Relaxed structures from a DFT study of Os on Al's site in AlN (P63mc)

They can include metastable forms and reference structures, such as a clean host or a free molecule. Learned potentials proposed many of the starting structures, and made any amorphous part.

A periodic cell (Al149N150Os, charge +1), relaxed in HSE06:
300
Lattice="15.5237 0 0 -7.7618 13.4439 0 0 0 14.9044" pbc="T T T"
Al 0.009 1.799 0
Al 3.104 1.795 -0.001
Al 6.199 1.799 0
Al 9.269 1.841 0.029
Al 12.463 1.841 0.029
Al -1.547 4.492 0.001
Al 1.553 4.481 -0.001
Al 4.655 4.481 -0.001
Al 7.755 4.492 0.001
Al 10.866 4.491 0.001
Al -3.107 7.171 -0.001
Al -0.006 7.16 0.001
Al 3.104 7.159 0
Al 6.214 7.16 0.001
Al 9.315 7.171 -0.001
Al 1.532 9.797 0.029
Al 4.676 9.797 0.029
Al -4.658 9.858 -0.001
Al -1.561 9.854 0.001
Al 7.769 9.854 0.001
Al -6.198 12.548 0.001
Al -3.117 12.548 0.001
Al -0.065 12.562 0.029
Al 6.273 12.562 0.029
N 3.104 12.548 1.809
N -0.001 1.793 1.897
N 3.104 1.793 1.896
N 6.209 1.793 1.897
N 9.307 1.798 1.905
N 12.425 1.798 1.905
N -1.553 4.482 1.898
N 1.552 4.482 1.896
N 4.656 4.482 1.896
N 7.761 4.482 1.898
N 10.866 4.481 1.898
N -3.105 7.17 1.896
N -0.001 7.17 1.898
N 3.104 7.171 1.897
N 6.209 7.17 1.898
N 9.313 7.17 1.896
N -4.658 9.86 1.896
N -1.553 9.859 1.898
N 1.55 9.851 1.905
N 4.658 9.851 1.905
N 7.761 9.859 1.898
N -6.21 12.548 1.898
N -3.106 12.548 1.898
N -0.008 12.551 1.905
N 6.216 12.551 1.905
Al 1.554 0.897 2.485
Al 4.654 0.897 2.485
Al 7.755 0.9 2.498
Al 10.866 0.897 2.462
Al 13.977 0.9 2.498
Al 0.001 3.587 2.485
Al 3.104 3.585 2.484
Al 6.207 3.587 2.485
Al 9.313 3.594 2.494
Al 12.419 3.594 2.494
Al -1.554 6.275 2.487
Al 1.551 6.272 2.485
Al 4.657 6.272 2.485
Al 7.762 6.275 2.487
Al 10.866 6.277 2.484
Al -3.108 8.962 2.485
Al -0.008 8.958 2.494
Al 3.104 8.956 2.498
Al 6.216 8.958 2.494
Al 9.316 8.962 2.484
Al -1.561 11.648 2.494
Al 7.769 11.648 2.494
Al -4.658 11.65 2.487
Al 1.551 11.651 2.462
Al 4.657 11.651 2.462
N 1.551 0.897 4.381
N 4.657 0.897 4.381
N 7.762 0.896 4.389
N 10.866 0.886 4.364
N 13.97 0.896 4.389
N -0.001 3.585 4.381
N 3.104 3.585 4.38
N 6.209 3.585 4.381
N 9.315 3.584 4.387
N 12.417 3.584 4.387
N -1.553 6.274 4.382
N 1.552 6.274 4.381
N 4.656 6.274 4.381
N 7.761 6.274 4.382
N 10.866 6.274 4.381
N -3.105 8.963 4.381
N 0 8.964 4.387
N 3.104 8.963 4.389
N 6.208 8.964 4.387
N 9.313 8.963 4.381
N -4.658 11.652 4.382
N -1.551 11.651 4.387
N 1.56 11.657 4.364
N 4.648 11.657 4.364
N 7.76 11.651 4.387
Al 0.002 1.794 4.97
Al 3.104 1.794 4.968
Al 6.206 1.794 4.97
Al 9.317 1.79 4.968
Al 12.415 1.79 4.968
Al -1.551 4.482 4.97
Al 1.552 4.481 4.968
Al 4.656 4.481 4.968
Al 7.76 4.482 4.97
Al 10.866 4.484 4.971
Al -3.106 7.171 4.968
Al 0 7.169 4.97
Al 3.104 7.167 4.97
Al 6.208 7.169 4.97
Al 9.314 7.171 4.968
Al -4.658 9.859 4.968
Al -1.556 9.858 4.971
Al 1.552 9.863 4.968
Al 4.656 9.863 4.968
Al 7.764 9.858 4.971
Al -6.209 12.549 4.97
Al -3.106 12.549 4.97
Al 0.003 12.546 4.968
Al 3.104 12.548 4.976
Al 6.205 12.546 4.968
N 0 1.793 6.866
N 3.104 1.793 6.865
N 6.208 1.793 6.866
N 9.319 1.79 6.87
N 12.413 1.79 6.87
N -1.552 4.481 6.866
N 1.552 4.481 6.865
N 4.656 4.481 6.865
N 7.761 4.481 6.866
N 10.866 4.483 6.866
N -3.106 7.17 6.865
N 0 7.17 6.866
N 3.104 7.17 6.866
N 6.208 7.17 6.866
N 9.314 7.17 6.865
N -4.658 9.859 6.865
N -1.554 9.859 6.866
N 1.552 9.866 6.87
N 4.656 9.866 6.87
N 7.762 9.859 6.866
N -6.21 12.549 6.866
N -3.105 12.549 6.866
N 0.005 12.545 6.87
N 3.104 12.548 6.876
N 6.203 12.545 6.87
Al 7.759 0.898 7.446
Al 13.972 0.898 7.446
Al 9.314 3.588 7.448
Al 12.418 3.588 7.448
Al -1.554 6.274 7.45
Al 7.762 6.274 7.45
Al -0.003 8.962 7.448
Al 3.104 8.961 7.446
Al 6.211 8.962 7.448
Al -4.658 11.651 7.45
Al -1.555 11.65 7.448
Al 7.763 11.65 7.448
Al 1.553 0.897 7.451
Al 4.655 0.897 7.451
Al 10.866 0.894 7.465
Al 0 3.586 7.451
Al 3.104 3.585 7.451
Al 6.208 3.586 7.451
Al 1.552 6.273 7.451
Al 4.656 6.273 7.451
Al 10.866 6.276 7.451
Al -3.107 8.962 7.451
Al 9.315 8.962 7.451
Al 1.554 11.653 7.465
Al 4.655 11.653 7.465
N 1.552 0.897 9.349
N 4.656 0.897 9.349
N 7.758 0.898 9.345
N 13.974 0.898 9.345
N 0 3.586 9.349
N 3.104 3.585 9.349
N 6.208 3.586 9.349
N 9.314 3.588 9.346
N 12.418 3.588 9.346
N -1.554 6.275 9.347
N 1.552 6.273 9.349
N 4.657 6.273 9.349
N 7.762 6.275 9.347
N 10.866 6.275 9.349
N -3.106 8.963 9.349
N -0.003 8.962 9.346
N 3.104 8.959 9.345
N 6.211 8.962 9.346
N 9.314 8.963 9.349
N -4.658 11.651 9.347
N -1.555 11.65 9.346
N 7.763 11.65 9.346
N 10.866 0.889 9.38
N 1.558 11.655 9.38
N 4.65 11.655 9.38
Al 0.004 1.795 9.933
Al 3.104 1.794 9.933
Al 6.204 1.796 9.933
Al 9.301 1.802 9.925
Al 12.43 1.802 9.925
Al -1.551 4.484 9.931
Al 1.553 4.481 9.933
Al 4.656 4.481 9.933
Al 7.759 4.484 9.931
Al 10.866 4.485 9.931
Al -3.106 7.171 9.933
Al -0.002 7.167 9.931
Al 3.104 7.165 9.933
Al 6.21 7.167 9.931
Al 9.314 7.171 9.933
Al 1.55 9.844 9.925
Al 4.658 9.844 9.925
Al -4.658 9.859 9.933
Al -1.556 9.858 9.931
Al 7.764 9.858 9.931
Al -6.207 12.549 9.931
Al -3.109 12.549 9.931
Al -0.014 12.554 9.925
Al 6.222 12.554 9.925
Al 3.104 12.548 9.96
N 0.002 1.794 11.833
N 3.104 1.794 11.832
N 6.206 1.794 11.833
N 9.299 1.803 11.823
N 12.433 1.803 11.823
N -1.55 4.484 11.829
N 1.553 4.481 11.832
N 4.656 4.481 11.832
N 7.758 4.484 11.829
N 10.866 4.481 11.832
N -3.105 7.17 11.832
N -0.001 7.166 11.829
N 3.104 7.168 11.833
N 6.209 7.166 11.829
N 9.313 7.17 11.832
N 1.55 9.842 11.823
N 4.658 9.842 11.823
N -4.658 9.859 11.832
N -1.553 9.859 11.832
N 7.761 9.859 11.832
N -6.206 12.55 11.829
N -3.109 12.55 11.829
N -0.017 12.555 11.823
N 6.225 12.555 11.823
N 3.104 12.548 11.96
Al 1.555 0.897 12.416
Al 4.653 0.897 12.416
Al 7.753 0.901 12.415
Al 13.978 0.901 12.415
Al 10.866 0.96 12.372
Al 0.001 3.588 12.416
Al 3.104 3.585 12.417
Al 6.207 3.588 12.416
Al 9.307 3.599 12.414
Al 12.424 3.599 12.414
Al -1.554 6.275 12.415
Al 1.551 6.271 12.416
Al 4.657 6.271 12.416
Al 7.762 6.275 12.415
Al 10.866 6.277 12.417
Al -3.108 8.962 12.417
Al -0.009 8.951 12.414
Al 3.104 8.954 12.415
Al 6.217 8.951 12.414
Al 9.316 8.962 12.417
Al 1.497 11.62 12.372
Al 4.711 11.62 12.372
Al -4.658 11.651 12.415
Al -1.568 11.65 12.414
Al 7.776 11.65 12.414
N 1.552 0.895 14.316
N 4.656 0.895 14.316
N 7.764 0.895 14.319
N 13.968 0.895 14.319
N 10.866 1.017 14.287
N -0.002 3.586 14.316
N 3.104 3.585 14.316
N 6.21 3.586 14.316
N 9.309 3.6 14.313
N 12.423 3.6 14.313
N -1.555 6.275 14.314
N 1.55 6.274 14.316
N 4.658 6.274 14.316
N 7.763 6.275 14.314
N 10.866 6.276 14.315
N -3.107 8.962 14.315
N -0.011 8.952 14.313
N 3.104 8.966 14.319
N 6.22 8.952 14.313
N 9.315 8.962 14.315
N -4.658 11.649 14.314
N -1.568 11.648 14.313
N 1.448 11.592 14.286
N 4.761 11.592 14.287
N 7.776 11.648 14.313
Os 3.104 12.548 14.607

A periodic cell (Al149N150Os, net moment 1 μB), relaxed in HSE06:
300
Lattice="15.5237 0 0 -7.7618 13.4439 0 0 0 14.9044" pbc="T T T"
Al 6.209 1.788 0.001
Al -1.553 4.485 -0.001
Al 1.551 4.482 -0.001
Al 4.648 4.466 0.001
Al 7.77 4.466 0.001
Al 10.866 4.482 -0.001
Al -3.105 7.172 -0.001
Al -0.001 7.172 -0.001
Al 3.105 7.169 0
Al 9.312 7.169 0
Al -4.652 9.859 0.001
Al -1.553 9.859 -0.001
Al 1.546 9.859 0
Al -3.106 12.547 0.001
Al 0 12.547 0.001
Al -6.211 12.558 0.002
Al 3.104 12.558 0.002
N 0.001 1.804 1.898
N 3.103 1.788 1.896
N 6.209 1.783 1.898
N 9.315 1.788 1.896
N 12.416 1.804 1.898
N 4.636 4.438 1.896
N 7.782 4.438 1.896
N -1.553 4.487 1.897
N 1.551 4.484 1.899
N 10.867 4.484 1.899
N 6.209 6.904 1.854
N -3.105 7.173 1.898
N -0.001 7.173 1.898
N 3.11 7.171 1.9
N 9.308 7.17 1.9
N -4.642 9.862 1.897
N -1.553 9.86 1.897
N 1.536 9.862 1.897
N 4.529 9.984 1.868
N 7.888 9.983 1.868
N -3.105 12.546 1.898
N -0.002 12.546 1.898
N -6.199 12.576 1.898
N 3.092 12.577 1.898
N 6.209 12.576 1.895
Os 6.208 8.873 2.176
Al 1.554 0.909 2.488
Al 4.655 0.893 2.483
Al 7.762 0.893 2.483
Al 10.864 0.909 2.488
Al 13.971 0.917 2.485
Al -0.002 3.593 2.485
Al 3.091 3.568 2.489
Al 6.209 3.575 2.483
Al 9.326 3.568 2.489
Al 12.42 3.593 2.485
Al 4.619 6.209 2.511
Al 7.799 6.209 2.511
Al -1.553 6.277 2.484
Al 1.548 6.276 2.485
Al 10.869 6.276 2.485
Al -3.1 8.965 2.486
Al -0.007 8.965 2.486
Al 3.079 8.968 2.498
Al 9.338 8.967 2.498
Al -4.661 11.656 2.483
Al -1.553 11.651 2.483
Al 1.554 11.656 2.483
Al 4.651 11.71 2.504
Al 7.766 11.709 2.504
N 6.209 8.94 4.318
N 1.55 0.899 4.387
N 4.655 0.894 4.383
N 7.763 0.894 4.383
N 10.867 0.899 4.387
N 13.971 0.904 4.384
N -0.002 3.589 4.383
N 3.1 3.579 4.387
N 6.209 3.58 4.384
N 9.318 3.58 4.387
N 12.419 3.589 4.383
N -1.553 6.276 4.382
N 1.551 6.274 4.383
N 4.646 6.256 4.394
N 7.772 6.256 4.394
N 10.867 6.274 4.383
N -3.105 8.964 4.385
N -0.001 8.964 4.385
N 3.098 8.959 4.385
N 9.319 8.959 4.385
N -4.66 11.652 4.383
N -1.553 11.651 4.382
N 1.554 11.652 4.383
N 4.658 11.666 4.392
N 7.759 11.666 4.392
Al 6.209 7.166 4.938
Al 4.67 9.854 4.926
Al 7.747 9.853 4.926
Al -0.001 1.797 4.971
Al 3.103 1.789 4.973
Al 6.209 1.787 4.968
Al 9.314 1.789 4.973
Al 12.418 1.797 4.971
Al -1.553 4.485 4.969
Al 1.551 4.482 4.97
Al 4.655 4.468 4.978
Al 7.763 4.468 4.978
Al 10.867 4.482 4.97
Al -3.105 7.171 4.969
Al -0.001 7.171 4.969
Al 3.104 7.169 4.974
Al 9.314 7.169 4.974
Al -4.658 9.861 4.971
Al -1.553 9.859 4.97
Al 1.552 9.861 4.972
Al -3.106 12.546 4.967
Al 0 12.546 4.967
Al -6.21 12.55 4.974
Al 3.103 12.55 4.974
Al 6.209 12.556 4.978
N 4.664 9.854 6.842
N 7.753 9.854 6.842
N -0.001 1.795 6.868
N 3.104 1.79 6.87
N 6.209 1.789 6.866
N 9.314 1.79 6.87
N 12.418 1.795 6.868
N -1.553 4.483 6.867
N 1.552 4.482 6.868
N 4.657 4.476 6.873
N 7.761 4.476 6.873
N 10.866 4.482 6.868
N -3.106 7.17 6.867
N 0 7.17 6.867
N 3.105 7.169 6.871
N 6.209 7.17 6.85
N 9.313 7.169 6.871
N -4.66 9.858 6.869
N -1.553 9.858 6.868
N 1.553 9.858 6.869
N -6.21 12.547 6.871
N -3.106 12.546 6.866
N -0.001 12.546 6.866
N 3.104 12.547 6.871
N 6.209 12.551 6.874
Al 4.661 6.274 7.448
Al 7.757 6.274 7.448
Al 3.112 8.965 7.445
Al 6.209 8.959 7.445
Al 9.305 8.965 7.445
Al 4.658 11.643 7.445
Al 7.759 11.643 7.445
Al 1.55 0.896 7.453
Al 4.656 0.894 7.453
Al 7.761 0.894 7.453
Al 10.867 0.896 7.453
Al 13.971 0.899 7.454
Al -0.001 3.587 7.453
Al 3.102 3.583 7.454
Al 6.209 3.579 7.455
Al 9.315 3.583 7.454
Al 12.419 3.587 7.453
Al -1.553 6.275 7.453
Al 1.551 6.274 7.453
Al 10.866 6.274 7.453
Al -3.107 8.962 7.452
Al 0 8.962 7.452
Al -4.658 11.651 7.453
Al -1.553 11.651 7.452
Al 1.551 11.651 7.453
N 1.55 0.896 9.35
N 10.867 0.896 9.35
N 13.971 0.898 9.349
N 1.551 6.274 9.349
N 10.866 6.274 9.349
N -3.106 8.962 9.35
N 0 8.962 9.35
N 3.11 8.965 9.35
N 6.209 8.96 9.349
N 9.307 8.965 9.35
N 4.657 11.644 9.349
N 7.761 11.644 9.349
N -4.657 11.651 9.349
N 1.551 11.651 9.349
N 4.656 0.894 9.35
N 7.761 0.894 9.35
N -0.001 3.586 9.35
N 3.102 3.584 9.351
N 6.209 3.581 9.35
N 9.315 3.584 9.351
N 12.419 3.586 9.35
N -1.553 6.275 9.35
N 4.66 6.274 9.352
N 7.757 6.274 9.352
N -1.553 11.651 9.35
Al -0.001 1.794 9.935
Al 3.104 1.79 9.935
Al 6.209 1.789 9.937
Al 9.314 1.79 9.935
Al 12.418 1.794 9.935
Al -1.553 4.483 9.936
Al 1.551 4.482 9.936
Al 4.657 4.478 9.932
Al 7.761 4.478 9.931
Al 10.866 4.482 9.936
Al -3.106 7.17 9.936
Al -0.001 7.17 9.936
Al 3.104 7.17 9.93
Al 6.209 7.172 9.944
Al 9.313 7.17 9.93
Al -4.66 9.859 9.932
Al -1.553 9.859 9.935
Al 1.553 9.859 9.932
Al 4.662 9.855 9.946
Al 7.755 9.855 9.946
Al -6.21 12.546 9.931
Al -3.106 12.546 9.937
Al -0.001 12.546 9.937
Al 3.104 12.546 9.931
Al 6.209 12.548 9.927
N 0 1.795 11.832
N 3.104 1.79 11.831
N 6.209 1.789 11.835
N 9.313 1.79 11.831
N 12.418 1.795 11.832
N -1.553 4.483 11.834
N 1.552 4.482 11.833
N 4.656 4.475 11.828
N 7.761 4.475 11.828
N 10.866 4.482 11.833
N -3.105 7.171 11.833
N -0.001 7.171 11.833
N 3.102 7.17 11.827
N 9.316 7.17 11.827
N -4.659 9.86 11.83
N -1.553 9.859 11.832
N 1.553 9.86 11.83
N -6.21 12.548 11.827
N -3.106 12.546 11.834
N 0 12.546 11.834
N 3.103 12.548 11.827
N 6.209 12.553 11.822
N 6.209 7.174 11.857
N 4.667 9.853 11.858
N 7.75 9.853 11.858
Al 1.551 0.897 12.416
Al 4.656 0.895 12.42
Al 7.762 0.895 12.42
Al 10.867 0.897 12.416
Al 13.971 0.901 12.416
Al -0.001 3.587 12.419
Al 3.102 3.582 12.416
Al 6.209 3.582 12.419
Al 9.315 3.582 12.416
Al 12.418 3.587 12.419
Al -1.553 6.275 12.42
Al 1.551 6.274 12.419
Al 4.646 6.265 12.41
Al 7.771 6.265 12.41
Al 10.867 6.274 12.419
Al -3.105 8.963 12.418
Al -0.001 8.963 12.418
Al 3.099 8.959 12.418
Al 9.319 8.959 12.417
Al -4.66 11.652 12.419
Al -1.553 11.651 12.42
Al 1.553 11.652 12.419
Al 4.658 11.662 12.411
Al 7.759 11.662 12.411
Al 6.209 8.956 12.464
N 1.55 0.901 14.313
N 4.655 0.895 14.318
N 7.762 0.895 14.318
N 10.868 0.901 14.313
N 13.971 0.906 14.314
N -0.001 3.59 14.317
N 3.098 3.579 14.312
N 6.209 3.582 14.318
N 9.32 3.579 14.312
N 12.419 3.59 14.317
N -1.553 6.277 14.318
N 1.551 6.275 14.319
N 4.638 6.255 14.299
N 7.78 6.255 14.299
N 10.867 6.275 14.318
N -3.104 8.963 14.315
N -0.003 8.963 14.315
N 3.096 8.959 14.31
N 9.321 8.959 14.31
N -4.661 11.652 14.318
N -1.553 11.651 14.318
N 1.555 11.652 14.318
N 4.659 11.672 14.3
N 7.758 11.672 14.3
N 6.209 8.946 14.449
Al 0 1.798 14.902
Al 3.102 1.79 14.903
Al 9.316 1.79 14.903
Al 12.418 1.798 14.902
Al 6.209 7.085 14.885
Al 4.615 9.896 14.9
Al 7.803 9.896 14.9
Al 6.209 12.56 14.902

A periodic cell (Al149N150Os, charge -1, net moment 2 μB), relaxed in HSE06:
300
Lattice="15.5237 0 0 -7.7618 13.4439 0 0 0 14.9044" pbc="T T T"
Al 0.007 1.797 0.001
Al 3.104 1.796 0.002
Al 6.201 1.797 0.001
Al 9.288 1.823 0.012
Al 12.444 1.823 0.012
Al -1.542 4.493 0.006
Al 1.555 4.479 0.002
Al 4.653 4.479 0.002
Al 7.75 4.493 0.006
Al -3.104 7.169 -0.001
Al -0.005 7.155 0.006
Al 3.104 7.161 0.001
Al 6.214 7.155 0.006
Al 9.313 7.169 -0.001
Al 1.538 9.821 0.012
Al 4.67 9.821 0.012
Al -4.658 9.86 -0.001
Al -6.195 12.551 0.006
Al -3.121 12.551 0.006
Al -0.04 12.554 0.012
Al 6.248 12.555 0.012
N 0.005 1.796 1.902
N 3.104 1.795 1.901
N 6.204 1.796 1.902
N 9.299 1.804 1.908
N 12.433 1.804 1.908
N -1.547 4.485 1.906
N 1.554 4.48 1.901
N 4.655 4.48 1.901
N 7.756 4.485 1.906
N 10.866 4.482 1.9
N -3.105 7.17 1.9
N -0.001 7.163 1.906
N 3.104 7.164 1.902
N 6.21 7.163 1.906
N 9.313 7.17 1.9
N 1.549 9.841 1.908
N 4.659 9.841 1.908
N -4.658 9.86 1.9
N -1.554 9.858 1.9
N 7.762 9.858 1.9
N 3.104 12.548 1.862
N -6.204 12.55 1.906
N -3.112 12.55 1.906
N -0.018 12.554 1.908
N 6.226 12.554 1.908
Al 10.866 0.883 2.43
Al 1.564 11.658 2.43
Al 4.645 11.658 2.43
Al 1.553 0.897 2.487
Al 4.656 0.897 2.487
Al 7.761 0.897 2.486
Al 13.971 0.897 2.487
Al 0.001 3.585 2.487
Al 3.104 3.585 2.487
Al 6.208 3.585 2.487
Al 9.313 3.587 2.486
Al 12.419 3.587 2.486
Al -1.553 6.274 2.489
Al 1.552 6.272 2.487
Al 4.656 6.272 2.487
Al 7.762 6.274 2.489
Al 10.866 6.273 2.481
Al -3.105 8.963 2.481
Al -0.002 8.961 2.486
Al 3.104 8.962 2.487
Al 6.21 8.96 2.486
Al 9.313 8.963 2.481
Al -4.658 11.651 2.489
Al -1.555 11.651 2.486
Al 7.764 11.651 2.486
N 1.553 0.897 4.385
N 4.655 0.897 4.385
N 7.759 0.898 4.387
N 10.866 0.895 4.358
N 13.973 0.898 4.387
N 0.001 3.586 4.385
N 3.104 3.585 4.385
N 6.208 3.586 4.385
N 9.314 3.588 4.386
N 12.418 3.588 4.386
N -1.554 6.274 4.387
N 1.552 6.272 4.385
N 4.656 6.272 4.385
N 7.762 6.274 4.387
N 10.866 6.275 4.382
N -3.107 8.962 4.382
N -0.003 8.961 4.386
N 3.104 8.96 4.387
N 6.212 8.961 4.386
N 9.315 8.962 4.382
N -1.556 11.65 4.386
N 7.764 11.65 4.386
N -4.658 11.65 4.387
N 1.553 11.652 4.358
N 4.655 11.652 4.358
Al 3.104 12.548 4.944
Al -0.001 1.792 4.968
Al 3.104 1.793 4.97
Al 6.209 1.792 4.968
Al 9.321 1.788 4.956
Al 12.411 1.788 4.956
Al -1.553 4.481 4.968
Al 1.552 4.481 4.97
Al 4.656 4.481 4.97
Al 7.762 4.481 4.968
Al 10.866 4.483 4.966
Al -3.106 7.171 4.969
Al 0 7.171 4.968
Al 3.104 7.171 4.968
Al 6.209 7.171 4.968
Al 9.315 7.171 4.969
Al -4.658 9.858 4.969
Al -1.554 9.858 4.966
Al 1.552 9.867 4.956
Al 4.656 9.867 4.956
Al 7.762 9.858 4.966
Al -6.211 12.548 4.968
Al -3.105 12.548 4.968
Al 0.007 12.544 4.956
Al 6.202 12.544 4.956
N 0.001 1.793 6.864
N 3.104 1.793 6.867
N 6.208 1.793 6.864
N 9.318 1.791 6.862
N 12.414 1.791 6.862
N -1.552 4.481 6.866
N 1.552 4.481 6.867
N 4.656 4.481 6.867
N 7.761 4.481 6.866
N 10.866 4.484 6.864
N -3.106 7.171 6.867
N 0 7.17 6.866
N 3.104 7.168 6.864
N 6.209 7.17 6.866
N 9.315 7.171 6.867
N -4.658 9.858 6.867
N -1.555 9.858 6.864
N 1.551 9.864 6.862
N 4.657 9.864 6.862
N 7.763 9.858 6.864
N -6.21 12.548 6.866
N -3.106 12.548 6.866
N 0.003 12.544 6.862
N 3.104 12.548 6.853
N 6.205 12.544 6.862
Al 7.763 0.895 7.442
Al 13.969 0.895 7.442
Al 9.315 3.584 7.447
Al 12.417 3.584 7.447
Al 0 8.965 7.447
Al 3.104 8.964 7.442
Al 6.208 8.965 7.447
Al -1.551 11.651 7.447
Al 7.759 11.651 7.447
Al 1.551 0.896 7.452
Al 4.657 0.896 7.452
Al 10.866 0.888 7.456
Al -0.001 3.585 7.452
Al 3.104 3.585 7.453
Al 6.209 3.585 7.452
Al -1.553 6.274 7.451
Al 1.552 6.274 7.452
Al 4.656 6.274 7.452
Al 7.761 6.274 7.451
Al 10.866 6.273 7.454
Al -3.105 8.963 7.454
Al 9.313 8.963 7.454
Al -4.658 11.651 7.451
Al 1.559 11.655 7.456
Al 4.649 11.655 7.456
N 1.552 0.896 9.348
N 4.656 0.896 9.348
N 7.758 0.898 9.336
N 13.974 0.898 9.336
N 0 3.586 9.348
N 3.104 3.585 9.35
N 6.208 3.586 9.348
N 9.315 3.587 9.342
N 12.417 3.587 9.342
N -1.554 6.274 9.348
N 1.552 6.273 9.348
N 4.657 6.273 9.348
N 7.762 6.274 9.348
N -0.002 8.963 9.342
N 3.104 8.959 9.336
N 6.211 8.963 9.342
N -1.554 11.65 9.342
N 7.762 11.65 9.342
N -4.658 11.65 9.348
N 10.866 0.885 9.365
N 10.866 6.273 9.352
N -3.105 8.963 9.352
N 9.313 8.963 9.352
N 1.562 11.657 9.365
N 4.647 11.657 9.365
Al -0.001 1.792 9.935
Al 3.104 1.792 9.937
Al 6.209 1.792 9.935
Al 9.308 1.794 9.931
Al 12.424 1.794 9.931
Al -1.554 4.481 9.935
Al 1.551 4.482 9.937
Al 4.657 4.482 9.937
Al 7.762 4.481 9.935
Al 10.866 4.478 9.939
Al -3.105 7.17 9.939
Al -0.001 7.171 9.935
Al 3.104 7.171 9.935
Al 6.209 7.171 9.935
Al 9.313 7.17 9.939
Al -4.658 9.859 9.939
Al -1.55 9.86 9.939
Al 1.554 9.853 9.931
Al 4.655 9.853 9.931
Al 7.759 9.86 9.939
Al -6.211 12.547 9.935
Al -3.105 12.547 9.935
Al -0.005 12.552 9.931
Al 6.213 12.552 9.931
Al 3.104 12.548 9.993
N 0.004 1.795 11.831
N 3.104 1.794 11.833
N 6.204 1.795 11.831
N 9.297 1.802 11.813
N 12.435 1.802 11.813
N -1.549 4.484 11.829
N 1.553 4.481 11.833
N 4.655 4.481 11.833
N 7.757 4.484 11.829
N 10.866 4.479 11.837
N -3.105 7.17 11.836
N -0.001 7.165 11.829
N 3.104 7.165 11.831
N 6.209 7.165 11.829
N 9.313 7.17 11.836
N 1.552 9.839 11.813
N 4.657 9.839 11.814
N -4.658 9.859 11.836
N -1.551 9.86 11.837
N 7.759 9.86 11.837
N -6.206 12.55 11.829
N -3.11 12.55 11.829
N -0.018 12.557 11.813
N 6.226 12.557 11.814
N 3.104 12.548 11.955
Al 1.552 0.896 12.421
Al 4.656 0.896 12.421
Al 7.762 0.896 12.421
Al 13.97 0.896 12.421
Al 10.866 0.957 12.441
Al 0 3.585 12.421
Al 3.104 3.585 12.42
Al 6.209 3.585 12.421
Al 9.307 3.586 12.43
Al 12.425 3.586 12.43
Al -1.551 6.273 12.422
Al 1.552 6.273 12.421
Al 4.657 6.273 12.421
Al 7.76 6.273 12.422
Al 10.866 6.272 12.425
Al -3.104 8.964 12.425
Al 0.001 8.956 12.43
Al 3.104 8.963 12.421
Al 6.207 8.957 12.43
Al 9.312 8.964 12.426
Al 1.499 11.621 12.441
Al 4.709 11.621 12.441
Al -4.658 11.653 12.422
Al -1.557 11.656 12.43
Al 7.765 11.656 12.43
N 1.559 0.9 14.32
N 4.649 0.9 14.32
N 7.742 0.907 14.315
N 13.99 0.907 14.315
N 10.866 1.192 14.272
N 0.007 3.589 14.32
N 3.104 3.585 14.319
N 6.202 3.589 14.32
N 9.286 3.625 14.322
N 12.446 3.625 14.322
N -1.553 6.274 14.319
N 1.552 6.265 14.32
N 4.657 6.265 14.32
N 7.761 6.274 14.319
N 10.866 6.277 14.321
N -0.021 8.918 14.322
N 3.104 8.941 14.315
N 6.229 8.918 14.322
N -3.108 8.961 14.321
N 9.316 8.961 14.321
N 1.295 11.503 14.271
N 4.913 11.503 14.272
N -4.658 11.652 14.319
N -1.601 11.656 14.322
N 7.81 11.656 14.322
Os 3.104 12.548 14.595
Al 10.866 4.475 14.9
Al -1.548 9.862 14.9
Al 7.756 9.862 14.9
